Relaxed surfaces of CTa2Se2 (P-3m1)

Miller indices refer to the conventional cell with roughly a = 3.3 Å, c = 9.1 Å. A slab's termination, or an adsorbate's site, needn't be the most stable one. Unless it was free, the lattice is the bulk crystal's, which may come from another functional.

A (0001) slab (2 C, 4 Se and 4 Ta atoms), relaxed in r2SCAN+D4:
10
Lattice="3.324 0 0 -1.662 2.8787 0 0 0 29.8642" pbc="T T F"
Se 0 1.919 7.456
Ta 1.662 0.96 9.225
C 0 0 10.372
Ta 0 1.919 11.522
Se 1.662 0.96 13.291
Se 0 1.919 16.573
Ta 1.662 0.96 18.342
C 0 0 19.492
Ta 0 1.919 20.64
Se 1.662 0.96 22.408
